Relaxed structures: monolayer PtS2 on Cd(0001)

The learned potential PET-MAD placed the sheet on the contact. DFT then relaxed the sheet and the contact's outer planes.

The sheet on a slab of the contact (Cd52Pt9S18), relaxed in r2SCAN+rVV10:
79
Lattice="10.5698 0 0 -5.2849 9.1538 0 0 0 28.3354" pbc="T T F"
Cd 4.472 0.235 7.133
Cd 7.318 0.939 7.133
Cd -0.406 1.643 7.133
Cd 2.439 2.347 7.133
Cd 5.285 3.051 7.133
Cd 8.131 3.755 7.133
Cd 0.407 4.46 7.133
Cd 3.252 5.164 7.133
Cd 6.098 5.868 7.133
Cd -1.626 6.572 7.133
Cd 1.22 7.276 7.133
Cd 4.065 7.98 7.133
Cd -3.659 8.684 7.133
Cd 0 0 9.978
Cd 2.846 0.704 9.978
Cd 5.691 1.408 9.978
Cd 8.537 2.112 9.978
Cd 0.813 2.817 9.978
Cd 3.659 3.521 9.978
Cd 6.505 4.225 9.978
Cd -1.22 4.929 9.978
Cd 1.626 5.633 9.978
Cd 4.472 6.337 9.978
Cd -3.252 7.041 9.978
Cd -0.407 7.745 9.978
Cd 2.439 8.45 9.978
Cd 4.472 0.235 12.837
Cd 7.318 0.939 12.837
Cd -0.406 1.643 12.837
Cd 2.439 2.347 12.837
Cd 5.285 3.051 12.837
Cd 8.131 3.755 12.837
Cd 0.407 4.46 12.837
Cd 3.252 5.164 12.837
Cd 6.098 5.868 12.837
Cd -1.626 6.572 12.837
Cd 1.22 7.276 12.837
Cd 4.065 7.98 12.837
Cd -3.659 8.684 12.837
Cd 2.447 8.467 15.626
Cd 2.861 0.722 15.693
Cd 5.712 1.446 15.72
Cd 0.815 2.824 15.711
Cd 3.661 3.545 15.703
Cd 1.612 5.651 15.703
Cd -5.268 9.147 15.677
Cd 8.557 2.115 15.906
Cd 4.461 6.352 15.887
Cd -0.393 7.781 15.868
Cd 6.513 4.244 15.975
Cd -1.208 4.949 15.97
Cd -3.243 7.064 15.968
S 0.718 1.365 18.746
S 4.242 1.368 18.746
S 2.476 4.414 18.747
S 4.247 7.446 18.75
S 0.696 7.471 18.75
S 7.778 1.383 18.753
S -1.051 4.429 18.786
S 6.015 4.412 18.788
S -2.817 7.456 18.784
Pt 9.529 0.348 20.001
Pt 2.476 0.352 20.009
Pt 5.999 0.35 20.001
Pt 0.721 3.397 20.011
Pt 4.237 3.395 20.012
Pt 7.766 3.398 20.037
Pt 2.477 6.446 20.002
Pt 5.999 6.448 20.035
Pt -1.046 6.454 20.034
S -1.033 2.372 21.273
S 2.478 2.381 21.262
S 5.998 2.371 21.273
S -2.807 5.434 21.299
S 0.725 5.435 21.271
S 4.225 5.428 21.272
S -4.575 8.492 21.27
S -1.043 8.499 21.27
S 2.478 8.484 21.251

The sheet on a slab of the contact (Cd65Pt9S18), relaxed in r2SCAN+rVV10:
92
Lattice="10.5698 0 0 -5.2849 9.1538 0 0 0 31.2704" pbc="T T F"
Cd 0 0 7.251
Cd 2.846 0.704 7.251
Cd 5.691 1.408 7.251
Cd 8.537 2.112 7.251
Cd 0.813 2.817 7.251
Cd 3.659 3.521 7.251
Cd 6.505 4.225 7.251
Cd -1.22 4.929 7.251
Cd 1.626 5.633 7.251
Cd 4.472 6.337 7.251
Cd -3.252 7.041 7.251
Cd -0.407 7.745 7.251
Cd 2.439 8.45 7.251
Cd 4.472 0.235 10.1
Cd 7.318 0.939 10.1
Cd -0.406 1.643 10.1
Cd 2.439 2.347 10.1
Cd 5.285 3.051 10.1
Cd 8.131 3.755 10.1
Cd 0.407 4.46 10.1
Cd 3.252 5.164 10.1
Cd 6.098 5.868 10.1
Cd -1.626 6.572 10.1
Cd 1.22 7.276 10.1
Cd 4.065 7.98 10.1
Cd -3.659 8.684 10.1
Cd 0 0 12.893
Cd 2.846 0.704 12.893
Cd 5.691 1.408 12.893
Cd 8.537 2.112 12.893
Cd 0.813 2.817 12.893
Cd 3.659 3.521 12.893
Cd 6.505 4.225 12.893
Cd -1.22 4.929 12.893
Cd 1.626 5.633 12.893
Cd 4.472 6.337 12.893
Cd -3.252 7.041 12.893
Cd -0.407 7.745 12.893
Cd 2.439 8.45 12.893
Cd 4.472 0.235 15.725
Cd 7.318 0.939 15.725
Cd -0.406 1.643 15.725
Cd 2.439 2.347 15.725
Cd 5.285 3.051 15.725
Cd 8.131 3.755 15.725
Cd 0.407 4.46 15.725
Cd 3.252 5.164 15.725
Cd 6.098 5.868 15.725
Cd -1.626 6.572 15.725
Cd 1.22 7.276 15.725
Cd 4.065 7.98 15.725
Cd -3.659 8.684 15.725
Cd 3.661 3.522 18.51
Cd 2.838 0.704 18.571
Cd 6.513 4.222 18.57
Cd -1.204 4.93 18.58
Cd 1.628 5.641 18.576
Cd -3.258 7.032 18.594
Cd -0.41 7.761 18.584
Cd 5.688 1.426 18.759
Cd 8.55 2.12 18.845
Cd 0.831 2.815 18.759
Cd 4.461 6.325 18.758
Cd 2.43 8.457 18.85
Cd 5.285 9.142 18.854
S 1.888 2.523 21.623
S 5.44 2.497 21.622
S 0.151 5.572 21.617
S 3.687 5.587 21.623
S 7.196 5.569 21.617
S -1.615 8.622 21.617
S 8.947 2.506 21.657
S 1.926 8.618 21.659
S 5.427 8.636 21.659
Pt 0.147 1.506 22.911
Pt 3.671 1.498 22.877
Pt 7.192 1.499 22.91
Pt -1.615 4.558 22.883
Pt 1.907 4.556 22.878
Pt 5.437 4.554 22.877
Pt -3.37 7.604 22.884
Pt 0.145 7.6 22.884
Pt 3.675 7.603 22.912
S 1.92 0.486 24.144
S 5.419 0.478 24.145
S 3.672 3.536 24.125
S 7.189 3.544 24.143
S 0.15 3.551 24.145
S -1.613 6.587 24.132
S 1.906 6.577 24.144
S 5.446 6.578 24.146
S 8.956 0.484 24.172
